Relaxed structures from a DFT study of interstitial O near the interface of amorphous HfO2 on amorphous InGaZn4O7

They can include metastable forms and reference structures, such as a clean host or a free molecule. Learned potentials proposed many of the starting structures, and made any amorphous part.

A periodic cell (Ga11Hf40In11O158Zn44, charge +1, net moment 1 μB), relaxed in r2SCAN:
264
Lattice="11 0 0 0 11 0 0 0 26.5684" pbc="T T T"
O 4.384 8.615 0.158
O 10.958 7.114 0.557
O 2.958 6.47 0.662
In 1.459 2.52 0.852
O 6.767 8.967 0.93
O 9.713 9.491 0.88
Zn 7.337 7.109 1.123
Zn 0.145 10.787 1.055
O 6.174 5.548 1.313
Zn 5.902 1.794 1.44
O 1.864 9.965 1.437
O 1.297 4.48 1.485
Zn 2.857 8.36 1.466
O 5.167 10.982 1.536
In 7.989 10.507 1.601
O 10.849 1.57 2.025
Zn 4.427 6.006 1.976
Zn 3.315 0.056 2.147
Zn 10.169 7.923 2.182
O 7.792 1.44 2.323
O 2.62 1.856 2.474
Zn 5.531 9.137 2.522
O 5.394 3.249 2.579
O 8.901 4.128 2.669
Zn 6.926 4.367 2.69
Ga 9.293 2.363 2.776
O 8.425 7.259 2.784
O 4.234 7.793 2.879
Zn 1.467 5.178 3.23
O 3.448 5.414 3.614
O 0.112 6.513 3.649
O 7.042 9.957 3.585
Zn 0.981 1.841 3.713
In 3.727 3.213 3.734
O 10.261 9.182 3.905
O 3.987 10.573 4
In 9.048 5.711 4.116
Zn 5.782 0.25 4.363
O 1.715 3.521 4.446
Zn 8.209 8.689 4.444
O 9.956 1.885 4.515
O 7.093 4.886 4.615
Ga 3.616 7.042 4.603
O 2.19 8.355 4.564
Zn 10.14 10.948 4.707
Ga 0.404 7.962 4.762
O 5.022 2.06 5.025
O 1.271 0.302 5.083
Ga 2.735 10.033 5.162
Zn 6.356 3.368 5.449
O 8.285 7.204 5.662
O 5.048 7.378 5.709
Zn 1.048 4.687 5.917
O 10.053 4.965 5.861
Zn 9.559 3.074 6.098
Zn 6.534 6.147 6.08
O 8.893 10.408 6.094
O 2.377 6.096 6.257
O 6.001 10.853 6.369
Ga 1.187 1.359 6.63
O 0.1 7.949 6.57
O 7.761 2.429 6.721
Zn 5.361 8.995 6.707
Zn 4.672 1.311 6.764
Ga 7.68 0.513 6.914
O 0.454 2.996 6.93
O 5.343 4.494 6.863
O 3.286 9.495 6.881
In 9.477 6.579 7.313
Zn 10.192 9.575 7.34
O 2.853 1.139 7.398
Zn 3.709 5.298 7.456
Zn 1.99 7.668 7.538
O 0.131 0.284 7.702
O 7.63 5.522 7.921
O 6.343 8.35 8.314
In 6.592 3.645 8.384
O 5.225 2.022 8.508
Ga 2.657 10.466 8.461
O 7.692 0.286 8.73
Zn 0.636 3.902 8.715
O 10.714 5.607 8.734
O 9.4 8.4 8.723
O 3.502 6.899 8.822
O 2.602 4.15 8.879
O 1.486 9.073 8.866
Zn 3.313 2.361 9.201
Ga 0.239 0.942 9.429
Zn 4.627 8.371 9.407
In 6.716 6.459 9.536
Zn 5.747 0.546 9.617
O 4.197 10.26 9.59
In 7.703 9.358 9.747
O 2.04 0.785 9.829
O 10.667 2.61 9.804
O 5.341 4.898 10.008
In 10.926 8.96 10.283
Zn 8.27 1.381 10.39
O 7.369 3.136 10.379
In 3.297 5.511 10.421
O 10.094 10.896 10.36
Ga 10.267 5.935 10.463
O 8.401 6.105 10.811
O 6.07 7.997 10.818
O 4.055 2.106 11.055
O 0.476 7.152 11.136
O 6.916 10.998 11.089
Zn 5.578 3.354 11.325
O 8.909 8.88 11.454
In 3.323 10.995 11.523
Zn 8.422 4.272 11.627
O 10.425 4.565 11.706
Zn 10.76 2.636 11.765
O 1.587 9.825 11.948
O 3.697 6.916 12.047
O 2.287 4.622 12.074
Zn 2.076 7.986 12.131
Zn 9.331 10.665 12.191
O 9.064 1.641 12.271
Zn 2.712 2.682 12.382
Zn 8.161 7.394 12.416
Ga 5.155 7.966 12.492
O 4.719 9.748 12.581
Zn 6.395 10.779 12.942
O 1.001 1.846 12.988
Zn 0.595 5.453 13.046
O 5.154 3.996 13.134
O 6.469 7.045 13.409
O 3.681 0.908 13.485
O 8.195 4.117 13.556
Zn 3.52 5.105 13.586
O 9.402 6.637 13.694
Zn 1.018 10.883 13.716
O 6.549 1.609 13.79
O 1.392 7.192 13.773
O 10.18 10 13.778
Ga 8.283 2.284 13.869
Zn 6.492 5.095 13.91
Zn 10.646 8.129 13.932
O 7.224 9.59 14.266
O 2.956 3.212 14.378
O 10.913 4.297 14.624
Zn 4.032 10.263 14.611
Hf 4.803 2.216 14.65
O 4.496 8.262 14.76
O 2.086 9.695 14.948
Hf 1.137 2.731 14.99
O 9.336 1.493 15.163
Hf 9.292 5.362 15.293
O 3.188 5.768 15.387
Hf 2.62 7.716 15.392
Hf 8.791 10.253 15.377
Hf 6.495 7.848 15.525
O 7.252 5.889 15.564
O 1.008 0.907 15.652
O 10.72 7.032 15.671
O 4.782 0.695 16.021
O 5.134 3.762 16
O 8.259 3.758 16.171
O 8.384 8.379 16.206
O 10.503 9.68 16.368
O 7.608 0.394 16.57
O 0.857 7.161 16.585
O 1.831 3.389 16.813
Hf 1.387 10.355 16.947
O 5.38 6.557 17.006
O 5.831 9.101 17.001
Hf 3.398 4.689 17.117
Hf 8.78 2.064 17.172
Hf 6.592 4.624 17.249
O 2.843 8.756 17.199
O 9.394 5.984 17.416
Hf 10.099 7.997 17.504
Hf 5.869 0.056 17.664
O 2.038 0.776 18.14
O 10.232 3.472 18.126
O 10.2 0.919 18.163
Hf 4.48 7.919 18.201
O 7.263 2.833 18.273
O 3.017 6.24 18.355
Hf 0.933 2.344 18.54
O 4.899 4.235 18.462
O 0.322 9.416 18.632
O 7.629 5.787 18.736
O 8.776 8.666 18.929
O 7.478 0.238 19.033
O 4.702 9.887 18.953
O 5.115 1.491 19.216
O 2.304 3.817 19.248
Hf 9.521 5.035 19.314
O 0.309 6.87 19.392
Hf 9.377 10.614 19.57
O 5.67 7.452 19.84
Hf 4.189 3.232 20.085
Hf 1.845 5.683 20.129
Hf 7.173 1.956 20.296
O 8.578 3.634 20.425
Hf 7.674 7.783 20.375
Hf 1.053 8.76 20.384
O 0.593 1.986 20.516
O 2.378 10.31 20.572
Hf 4.337 10.969 20.553
O 2.753 7.578 20.651
O 8.982 1.147 20.796
O 10.923 4.649 20.787
O 8.942 6.407 20.955
O 5.893 3.404 21.109
O 10.865 10.338 21.065
O 3.317 1.673 21.169
O 3.59 5.005 21.205
O 8.356 9.536 21.297
O 6.141 0.528 21.445
Hf 9.986 2.73 21.621
Hf 4.692 7.374 21.683
Hf 1.572 0.718 21.849
O 4.69 9.449 21.894
O 10.95 7.978 22.075
O 6.694 8.022 22.208
O 1.407 5.93 22.322
Hf 10.199 5.911 22.524
O 5.775 5.881 22.632
O 7.875 2.522 22.69
Hf 6.54 10.079 22.777
O 10.82 1.163 22.947
Hf 9.89 9.857 22.878
O 1.732 3.242 22.952
Hf 6.551 4.056 22.977
O 1.606 9.725 23.023
O 10.3 3.946 23.239
Hf 2.956 4.665 23.154
O 3.584 7.282 23.372
O 8.281 5.485 23.461
Hf 1.553 7.707 23.465
O 4.633 3.474 23.632
O 8.278 10.878 23.573
O 2.349 0.987 23.796
O 8.853 8.244 23.784
Hf 7.103 7.076 24.114
O 5.727 0.574 24.233
Hf 0.546 2.469 24.502
O 10.966 6.717 24.482
O 6.037 8.88 24.541
Hf 7.768 1.502 24.683
O 10.766 9.687 24.77
Hf 4.057 1.884 24.865
Zn 9.142 4.134 24.936
O 2.463 5.676 24.861
O 7.188 3.573 24.982
Hf 1.838 10.427 25.032
O 9.552 2.086 25.129
O 5.596 6.102 25.253
O 2.147 8.404 25.286
Hf 3.917 7.163 25.487
O 2.405 2.918 25.589
Hf 9.851 8.097 25.663
O 3.665 0.029 25.774
O 10.995 4.097 25.762
O 8.184 7.008 25.924
O 0.818 0.891 26.061
Hf 5.554 10.178 26.097
O 7.286 0.382 26.331
Zn 5.91 4.394 26.274
O 5.121 2.59 26.378
Hf 1.104 5.644 26.416

A periodic cell (Ga11Hf40In11O158Zn44, charge -1, net moment 1 μB), relaxed in r2SCAN:
264
Lattice="11 0 0 0 11 0 0 0 26.5684" pbc="T T T"
O 4.394 8.587 0.111
O 2.95 6.448 0.632
O 10.956 7.091 0.557
In 1.464 2.507 0.814
O 6.769 8.951 0.906
O 9.709 9.475 0.897
Zn 0.142 10.774 1.033
Zn 7.327 7.088 1.101
O 6.16 5.53 1.323
Zn 5.89 1.769 1.404
O 1.279 4.467 1.449
Zn 2.84 8.351 1.387
O 1.843 9.947 1.487
O 5.151 10.954 1.52
In 7.978 10.5 1.577
O 10.847 1.566 2.015
Zn 4.407 6.011 1.952
Zn 3.309 0.043 2.145
Zn 10.163 7.907 2.175
O 7.789 1.425 2.321
O 2.608 1.851 2.459
Zn 5.52 9.13 2.478
O 5.398 3.203 2.59
O 8.887 4.113 2.676
Zn 6.91 4.345 2.695
Ga 9.289 2.348 2.768
O 8.414 7.241 2.778
O 4.212 7.8 2.854
Zn 1.453 5.165 3.195
O 3.435 5.415 3.601
O 7.021 9.942 3.575
Zn 0.973 1.829 3.704
In 3.719 3.203 3.725
O 0.103 6.503 3.653
O 10.234 9.168 3.921
O 3.96 10.589 4.018
In 9.029 5.699 4.118
Zn 5.767 0.226 4.378
O 1.7 3.52 4.432
Zn 8.186 8.668 4.422
O 9.945 1.876 4.513
O 7.075 4.875 4.62
Ga 3.607 7.054 4.578
O 2.171 8.354 4.579
Zn 10.112 10.937 4.721
Ga 0.385 7.952 4.772
O 5.005 2.056 5.037
O 1.241 0.296 5.101
Ga 2.714 10.034 5.177
Zn 6.345 3.357 5.47
O 8.256 7.197 5.662
O 5.03 7.387 5.699
Zn 1.03 4.684 5.913
O 10.03 4.959 5.86
Zn 9.542 3.065 6.102
Zn 6.507 6.144 6.088
O 8.877 10.413 6.121
O 2.349 6.096 6.263
O 5.988 10.845 6.386
O 0.067 7.946 6.581
Ga 1.153 1.35 6.652
O 7.748 2.426 6.735
Zn 4.653 1.301 6.772
Zn 5.335 8.983 6.751
O 0.437 3 6.934
O 5.328 4.51 6.858
O 3.266 9.488 6.894
Ga 7.663 0.51 6.952
In 9.442 6.581 7.323
O 2.829 1.125 7.394
Zn 10.173 9.58 7.377
Zn 3.689 5.308 7.459
Zn 1.975 7.68 7.548
O 0.071 0.318 7.735
O 7.601 5.549 7.958
In 6.553 3.677 8.416
O 6.316 8.357 8.355
O 5.21 2.03 8.501
Ga 2.645 10.467 8.483
Zn 0.626 3.888 8.734
O 10.651 5.565 8.727
O 7.677 0.287 8.77
O 3.473 6.922 8.832
O 9.36 8.409 8.753
O 1.429 9.101 8.849
O 2.592 4.155 8.855
Zn 3.297 2.372 9.209
Ga 0.228 0.944 9.476
Zn 4.611 8.374 9.478
Zn 5.739 0.576 9.643
In 6.713 6.487 9.602
O 4.192 10.273 9.591
O 2.038 0.798 9.832
In 7.662 9.368 9.831
O 10.696 2.616 9.876
O 5.328 4.912 9.971
In 10.885 8.952 10.307
O 7.348 3.157 10.403
In 3.286 5.516 10.419
O 10.094 10.904 10.427
Zn 8.245 1.397 10.456
Ga 10.238 5.91 10.46
O 8.394 6.141 10.875
O 6.052 8.034 10.873
O 4.052 2.122 11.045
O 6.888 0.034 11.136
O 0.499 7.12 11.053
Zn 5.566 3.392 11.372
In 3.361 0.052 11.539
O 8.908 8.883 11.511
Zn 8.354 4.308 11.695
O 10.363 4.566 11.73
Zn 10.731 2.646 11.858
O 1.627 9.832 11.885
O 2.232 4.64 12.02
O 3.727 6.947 12.037
Zn 2.079 7.982 12.066
O 9.019 1.641 12.33
Zn 9.325 10.656 12.27
Zn 2.755 2.725 12.447
Zn 8.25 7.393 12.561
Ga 5.164 8.01 12.614
O 4.731 9.819 12.583
Zn 0.53 5.552 13.021
Zn 6.357 10.896 13.026
O 0.977 1.813 13.088
O 5.063 4.105 13.072
O 3.643 1.011 13.522
Zn 3.48 5.235 13.519
O 6.511 7.038 13.458
O 8.112 4.146 13.605
Zn 1.066 10.846 13.561
O 1.411 7.234 13.703
O 9.586 6.705 13.821
O 10.247 10.029 13.848
O 6.444 1.691 13.89
Ga 8.184 2.311 13.923
Zn 6.364 5.012 14.166
Zn 10.745 8.174 14.323
O 7.234 9.639 14.279
O 2.896 3.347 14.364
O 10.908 4.321 14.539
Zn 4.074 10.323 14.627
O 4.519 8.33 14.697
Hf 4.646 2.288 14.889
Hf 1.099 2.815 15.029
O 2.097 9.954 14.983
O 9.312 1.538 15.164
Hf 9.297 5.322 15.326
O 3.192 5.893 15.345
Hf 2.571 7.798 15.369
Hf 8.813 10.358 15.398
Hf 6.566 7.891 15.522
O 7.36 5.99 15.652
O 5.404 4.017 15.807
O 4.885 0.577 16.01
O 0.66 7.82 16.105
O 8.531 8.374 16.112
O 8.299 3.795 16.244
O 0.869 1.296 16.253
O 7.637 0.435 16.631
O 10.376 9.975 16.573
O 3.485 2.608 16.767
O 1.621 3.811 16.754
Hf 3.531 4.703 16.996
O 5.38 6.563 16.982
Hf 1.377 10.364 17.003
O 9.846 6.01 17.133
O 5.944 9.07 17.051
Hf 8.825 2.093 17.244
O 2.929 8.784 17.157
Hf 6.704 4.75 17.388
Hf 10.177 8.016 17.462
Hf 5.91 0.032 17.697
O 10.276 3.468 18.136
Hf 4.482 7.899 18.182
O 2.099 0.589 18.35
O 10.178 0.964 18.32
Hf 1.051 2.277 18.301
O 7.325 2.867 18.342
O 3.032 6.217 18.341
O 4.991 4.28 18.431
O 0.451 9.315 18.626
O 7.74 5.879 18.766
O 8.825 8.66 18.928
O 4.737 9.855 18.971
O 7.49 0.25 19.092
O 5.154 1.468 19.203
O 2.349 3.746 19.189
Hf 9.63 5.113 19.184
O 0.285 6.781 19.286
Hf 9.361 10.615 19.597
O 5.646 7.395 19.823
Hf 4.214 3.191 19.976
Hf 1.888 5.627 20.031
Hf 7.69 7.649 20.258
O 0.677 1.967 20.414
Hf 7.229 1.989 20.361
O 8.674 3.653 20.431
Hf 1.098 8.744 20.406
O 2.759 7.526 20.64
Hf 4.38 10.953 20.56
O 10.991 4.654 20.727
O 2.44 10.245 20.677
O 9.013 1.136 20.877
O 9.009 6.387 20.945
O 10.895 10.314 21.04
O 5.886 3.423 21.079
O 3.373 1.66 21.154
O 3.564 4.934 21.177
O 8.368 9.5 21.314
O 6.173 0.495 21.452
Hf 10.13 2.737 21.478
Hf 4.706 7.355 21.666
Hf 1.604 0.747 21.79
O 4.759 9.407 21.878
O 6.746 7.925 22.141
O 10.968 7.931 22.058
O 1.414 5.889 22.326
Hf 10.223 5.858 22.465
O 7.734 2.46 22.684
O 5.718 5.864 22.667
Hf 6.65 9.982 22.68
O 10.853 1.124 22.917
O 1.692 3.151 22.867
Hf 9.935 9.844 22.86
Hf 6.502 4.033 22.967
O 1.532 9.676 23.043
Hf 2.912 4.583 23.096
O 10.295 3.894 23.176
O 8.276 5.449 23.442
O 3.59 7.34 23.371
Hf 1.554 7.655 23.464
O 4.601 3.433 23.618
O 8.306 10.846 23.576
O 2.39 0.933 23.765
O 8.866 8.224 23.781
Hf 7.124 7.045 24.089
O 5.712 0.572 24.259
Hf 0.503 2.436 24.462
O 10.969 6.688 24.494
O 6.092 8.871 24.492
Hf 7.736 1.481 24.621
Hf 4.052 1.837 24.845
O 2.469 5.652 24.811
O 10.737 9.696 24.804
Zn 9.117 4.114 24.876
O 7.162 3.554 24.982
Hf 1.818 10.398 24.999
O 9.529 2.073 25.09
O 5.611 6.094 25.266
O 2.119 8.377 25.302
Hf 3.92 7.129 25.447
O 2.368 2.906 25.527
Hf 9.851 8.076 25.648
O 10.969 4.092 25.716
O 3.646 10.995 25.782
O 8.188 6.983 25.918
O 0.811 0.875 26.047
Hf 5.557 10.162 26.04
O 7.261 0.388 26.329
Zn 5.893 4.374 26.268
O 5.055 2.598 26.391
Hf 1.087 5.63 26.361

A periodic cell (Ga11Hf40In11O158Zn44, charge +2), relaxed in r2SCAN:
264
Lattice="11 0 0 0 11 0 0 0 26.5684" pbc="T T T"
O 4.386 8.631 0.137
O 2.975 6.474 0.637
O 10.973 7.137 0.561
In 1.486 2.548 0.86
O 6.759 8.986 0.947
O 9.709 9.509 0.905
Zn 7.338 7.132 1.14
Zn 0.128 10.822 1.058
O 6.177 5.571 1.315
O 1.879 9.994 1.316
Zn 5.904 1.817 1.46
O 1.319 4.505 1.479
Zn 2.863 8.378 1.45
O 5.176 0.002 1.553
In 7.983 10.52 1.628
O 10.856 1.595 2.023
Zn 4.424 6.01 1.977
Zn 3.312 0.064 2.128
Zn 10.168 7.932 2.196
O 7.789 1.456 2.339
O 2.626 1.862 2.474
Zn 5.526 9.144 2.549
O 5.387 3.278 2.581
O 8.903 4.143 2.663
Zn 6.929 4.383 2.69
Ga 9.295 2.378 2.778
O 8.424 7.271 2.793
O 4.216 7.804 2.863
Zn 1.461 5.186 3.236
O 3.444 5.424 3.61
O 0.106 6.519 3.647
O 7.038 9.962 3.599
Zn 0.98 1.849 3.716
In 3.725 3.225 3.741
O 10.265 9.188 3.91
O 3.976 10.567 3.983
In 9.046 5.717 4.12
Zn 5.768 0.258 4.36
O 1.711 3.529 4.441
O 9.956 1.888 4.514
Zn 8.211 8.701 4.467
O 7.096 4.884 4.617
Ga 3.608 7.046 4.599
O 2.184 8.357 4.556
Zn 10.141 10.953 4.708
Ga 0.401 7.962 4.767
O 5.015 2.06 5.022
O 1.272 0.306 5.079
Ga 2.732 10.033 5.158
Zn 6.355 3.364 5.442
O 8.283 7.203 5.669
O 5.05 7.381 5.69
Zn 1.044 4.683 5.921
O 10.053 4.96 5.86
Zn 9.555 3.072 6.098
Zn 6.529 6.145 6.074
O 8.889 10.398 6.088
O 2.375 6.09 6.256
O 5.993 10.851 6.366
Ga 1.184 1.351 6.632
O 0.099 7.94 6.573
O 7.757 2.42 6.717
Zn 5.362 8.993 6.694
Zn 4.665 1.31 6.763
Ga 7.675 0.505 6.907
O 0.449 2.988 6.929
O 5.341 4.488 6.861
O 3.283 9.491 6.875
In 9.477 6.565 7.312
Zn 10.184 9.563 7.335
O 2.849 1.133 7.403
Zn 3.703 5.279 7.452
Zn 1.985 7.651 7.539
O 0.138 0.262 7.701
O 7.633 5.5 7.917
O 6.344 8.336 8.3
In 6.596 3.624 8.372
O 5.221 2.012 8.51
Ga 2.651 10.452 8.455
O 7.692 0.27 8.722
Zn 0.633 3.886 8.715
O 10.719 5.597 8.733
O 9.402 8.385 8.724
O 3.506 6.879 8.819
O 2.599 4.133 8.883
O 1.495 9.049 8.874
Zn 3.306 2.341 9.199
Ga 0.236 0.921 9.427
Zn 4.622 8.36 9.38
In 6.706 6.44 9.516
Zn 5.745 0.525 9.602
O 4.194 10.243 9.585
In 7.703 9.343 9.734
O 2.034 0.761 9.834
O 10.66 2.589 9.798
O 5.34 4.88 10.017
In 10.929 8.937 10.278
Zn 8.269 1.343 10.391
O 7.363 3.1 10.373
In 3.297 5.498 10.418
O 10.098 10.876 10.368
Ga 10.261 5.918 10.458
O 8.393 6.084 10.798
O 6.057 7.971 10.801
O 4.041 2.076 11.06
O 6.903 10.971 11.078
O 0.465 7.129 11.154
Zn 5.565 3.319 11.305
O 8.904 8.871 11.448
In 3.319 10.961 11.513
Zn 8.421 4.24 11.585
O 10.415 4.539 11.696
Zn 10.747 2.607 11.757
O 1.584 9.795 11.961
O 2.281 4.599 12.066
O 3.673 6.886 12.075
Zn 2.047 7.953 12.168
Zn 9.36 10.631 12.207
O 9.061 1.601 12.278
Zn 2.681 2.655 12.354
Zn 8.145 7.386 12.378
Ga 5.143 7.938 12.462
O 4.718 9.717 12.588
Zn 6.406 10.738 12.929
O 0.986 1.803 12.976
Zn 0.619 5.415 13.013
O 5.146 3.956 13.127
O 6.466 7.046 13.388
O 3.662 0.858 13.489
O 8.194 4.089 13.53
Zn 3.51 5.059 13.594
O 9.361 6.61 13.672
Zn 1.026 10.83 13.712
O 6.546 1.574 13.789
Zn 6.471 5.101 13.827
O 1.349 7.154 13.818
O 10.178 9.944 13.814
Ga 8.277 2.242 13.868
Zn 10.613 8.065 13.997
O 7.225 9.576 14.285
O 2.935 3.173 14.351
Hf 4.779 2.163 14.618
O 10.902 4.25 14.582
Zn 4.038 10.212 14.6
O 4.502 8.223 14.785
Hf 1.123 2.679 14.969
O 2.092 9.648 14.954
O 9.354 1.481 15.17
Hf 9.239 5.265 15.165
O 3.184 5.724 15.401
Hf 2.624 7.674 15.405
Hf 8.794 10.22 15.398
O 7.216 5.848 15.51
Hf 6.502 7.83 15.521
O 1.027 0.858 15.646
O 10.644 6.907 15.781
O 4.779 0.667 16.023
O 5.082 3.712 15.983
O 8.222 3.71 16.121
O 8.392 8.369 16.224
O 10.527 9.656 16.423
O 7.611 0.389 16.572
O 0.854 7.077 16.595
O 1.811 3.347 16.795
Hf 1.429 10.327 16.947
O 5.41 6.54 17.023
O 5.842 9.09 17.012
Hf 6.524 4.556 17.147
Hf 3.35 4.665 17.142
Hf 8.776 2.049 17.17
O 2.867 8.724 17.197
O 9.116 6.025 17.462
Hf 10.143 7.995 17.55
Hf 5.866 0.051 17.662
O 10.245 3.506 18.085
O 2.044 0.757 18.153
O 10.213 0.929 18.177
Hf 4.514 7.916 18.208
O 7.265 2.861 18.26
O 7.917 5.849 18.329
O 4.901 4.25 18.447
O 3.02 6.247 18.368
Hf 0.933 2.326 18.532
O 0.425 9.334 18.669
O 7.49 0.275 19.032
O 8.819 8.699 18.955
O 4.706 9.894 18.975
O 5.128 1.514 19.21
O 2.307 3.841 19.207
O 0.183 6.649 19.24
Hf 9.647 5.031 19.337
Hf 9.372 10.658 19.604
O 5.743 7.452 19.844
Hf 4.2 3.268 20.087
Hf 1.84 5.701 20.114
Hf 7.182 2.008 20.289
O 8.6 3.676 20.421
Hf 7.711 7.875 20.44
O 0.585 2.027 20.516
Hf 1.129 8.896 20.474
Hf 4.375 0.022 20.563
O 2.748 7.599 20.638
O 2.408 10.403 20.643
O 8.976 1.194 20.807
O 10.943 4.635 20.849
O 8.902 6.408 20.925
O 5.908 3.454 21.099
O 10.872 10.412 21.081
O 3.349 1.734 21.177
O 3.557 4.982 21.212
O 8.376 9.603 21.327
O 6.162 0.582 21.455
Hf 9.973 2.768 21.66
Hf 4.72 7.419 21.694
Hf 1.588 0.837 21.895
O 4.723 9.491 21.889
O 10.963 7.979 22.032
O 6.71 8.076 22.242
O 1.413 5.935 22.321
Hf 10.174 5.951 22.544
O 5.781 5.923 22.615
O 7.887 2.579 22.702
Hf 6.559 10.139 22.807
O 1.69 3.168 22.909
Hf 9.941 9.91 22.926
O 10.811 1.193 22.981
Hf 6.543 4.099 22.985
O 1.522 9.733 23.03
Hf 2.898 4.619 23.146
O 10.29 3.994 23.275
O 3.603 7.36 23.367
O 8.276 5.534 23.464
Hf 1.562 7.703 23.467
O 4.621 3.499 23.623
O 8.305 10.927 23.592
O 2.393 0.964 23.817
O 8.889 8.281 23.79
Hf 7.118 7.125 24.141
O 5.741 0.615 24.236
Hf 0.515 2.493 24.547
O 10.962 6.748 24.476
O 6.07 8.932 24.555
Hf 7.763 1.538 24.712
O 2.451 5.711 24.817
O 10.759 9.753 24.836
Hf 4.069 1.907 24.879
O 7.189 3.614 24.989
Zn 9.132 4.178 24.965
Hf 1.849 10.439 25.08
O 9.545 2.122 25.172
O 5.612 6.129 25.243
O 2.139 8.412 25.286
Hf 3.925 7.178 25.474
O 2.403 2.97 25.558
Hf 9.863 8.133 25.688
O 3.682 0.066 25.802
O 10.989 4.134 25.776
O 8.193 7.05 25.938
O 0.83 0.939 26.069
Hf 5.562 10.202 26.124
O 7.295 0.406 26.347
Zn 5.915 4.423 26.289
O 5.13 2.617 26.386
Hf 1.119 5.672 26.416
